Relaxed surfaces of ZrNbTc2 (Fm-3m)

Miller indices refer to the conventional cell with roughly a = 6.5 Å. A slab's termination, or an adsorbate's site, needn't be the most stable one. Unless it was free, the lattice is the bulk crystal's, which may come from another functional.

A (110) slab (7 Nb, 14 Tc and 7 Zr atoms), relaxed in r2SCAN:
28
Lattice="4.5567 0 0 0 6.4441 0 0 0 28.67" pbc="T T F"
Zr 0 0 7.43
Tc 2.278 1.649 7.598
Tc 2.278 4.795 7.598
Nb 0 3.222 7.667
Nb 2.278 0 9.727
Tc 0 1.599 9.751
Zr 2.278 3.222 9.823
Tc 0 4.845 9.751
Zr 0 0 12.045
Tc 2.278 1.607 12.055
Nb 0 3.222 12.082
Tc 2.278 4.838 12.055
Nb 2.278 0 14.335
Tc 0 1.611 14.335
Zr 2.278 3.222 14.335
Tc 0 4.833 14.335
Zr 0 0 16.625
Tc 2.278 1.607 16.615
Nb 0 3.222 16.588
Tc 2.278 4.838 16.615
Zr 2.278 3.222 18.847
Nb 2.278 0 18.943
Tc 0 1.599 18.919
Tc 0 4.845 18.919
Nb 0 3.222 21.003
Tc 2.278 1.649 21.072
Tc 2.278 4.795 21.072
Zr 0 0 21.24

A (111) slab (4 Nb, 8 Tc and 4 Zr atoms), relaxed in r2SCAN with the first 6 atoms held:
16
Lattice="4.5567 0 0 -2.2783 3.9462 0 0 0 28.9519" pbc="T T F"
Tc 2.278 1.315 12.151
Nb 0 0 13.081
Tc 0 2.631 14.011
Zr 2.278 1.315 14.941
Tc 0 0 15.871
Nb 0 2.631 16.801
Zr 0 0 7.592
Tc 0 2.631 8.525
Nb 2.278 1.315 9.363
Tc 0 0 10.236
Zr 0 2.631 11.229
Tc 2.278 1.315 17.777
Zr 0 0 18.652
Tc 0 2.631 19.757
Nb 2.278 1.315 20.459
Tc 0 0 21.171

A (331) slab (14 Nb, 28 Tc and 14 Zr atoms), relaxed in r2SCAN:
56
Lattice="4.5567 0 0 0 19.8621 0 0 0 25.3487" pbc="T T F"
Zr 0 0.044 7.649
Tc 0 8.301 8.15
Tc 2.278 18.34 8.066
Nb 0 16.766 8.407
Nb 2.278 6.833 8.454
Tc 0 5.245 8.74
Tc 2.278 15.214 8.696
Zr 2.278 3.604 8.851
Zr 0 13.551 8.891
Tc 0 2.029 9.402
Tc 2.278 11.987 9.426
Nb 2.278 0.53 9.757
Nb 0 10.407 9.771
Tc 2.278 8.892 10.058
Tc 0 18.826 10.108
Zr 0 7.316 10.511
Zr 2.278 17.262 10.497
Tc 2.278 5.758 10.806
Tc 0 15.671 10.785
Nb 0 4.157 11.119
Nb 2.278 14.091 11.108
Tc 2.278 2.651 11.529
Tc 0 12.565 11.517
Zr 2.278 11.008 11.935
Zr 0 1.068 11.989
Tc 0 9.436 12.29
Tc 2.278 19.365 12.317
Nb 2.278 7.84 12.674
Nb 0 17.771 12.674
Tc 2.278 16.178 13.031
Tc 0 6.244 13.059
Zr 2.278 4.673 13.414
Zr 0 14.612 13.36
Tc 0 3.115 13.832
Tc 2.278 13.03 13.82
Nb 2.278 1.589 14.241
Nb 0 11.524 14.229
Tc 2.278 9.923 14.543
Tc 0 0.01 14.564
Zr 0 8.364 14.837
Zr 2.278 18.28 14.852
Tc 0 16.717 15.241
Tc 2.278 6.789 15.291
Nb 0 5.274 15.578
Nb 2.278 15.151 15.591
Tc 2.278 3.694 15.923
Tc 0 13.652 15.947
Zr 0 2.13 16.458
Zr 2.278 12.076 16.497
Tc 0 10.436 16.609
Tc 2.278 0.466 16.652
Nb 2.278 8.847 16.895
Nb 0 18.776 16.941
Tc 0 7.379 17.199
Tc 2.278 17.203 17.283
Zr 0 15.636 17.7

A (211) slab (8 Nb, 16 Tc and 8 Zr atoms), relaxed in r2SCAN:
32
Lattice="4.5567 0 0 0 11.1615 0 0 0 24.2078" pbc="T T F"
Zr 2.278 3.821 7.551
Tc 2.278 0.932 7.722
Tc 2.278 6.475 7.725
Nb 2.278 9.332 7.744
Zr 0 0.054 8.746
Tc 0 2.88 8.793
Nb 0 5.591 8.845
Tc 0 8.403 8.801
Nb 2.278 1.849 10.095
Tc 2.278 4.614 10.138
Tc 2.278 10.199 10.107
Zr 2.278 7.401 10.173
Tc 0 0.924 11.393
Zr 0 3.702 11.435
Tc 0 6.497 11.439
Nb 0 9.331 11.422
Zr 2.278 0.019 12.773
Tc 2.278 2.797 12.814
Nb 2.278 5.551 12.786
Tc 2.278 8.385 12.769
Zr 0 7.481 14.035
Nb 0 1.872 14.113
Tc 0 4.683 14.101
Tc 0 10.269 14.069
Tc 2.278 0.841 15.415
Tc 2.278 6.479 15.407
Nb 2.278 9.291 15.363
Zr 2.278 3.667 15.462
Tc 0 2.789 16.485
Nb 0 5.55 16.463
Tc 0 8.407 16.483
Zr 0 11.061 16.657
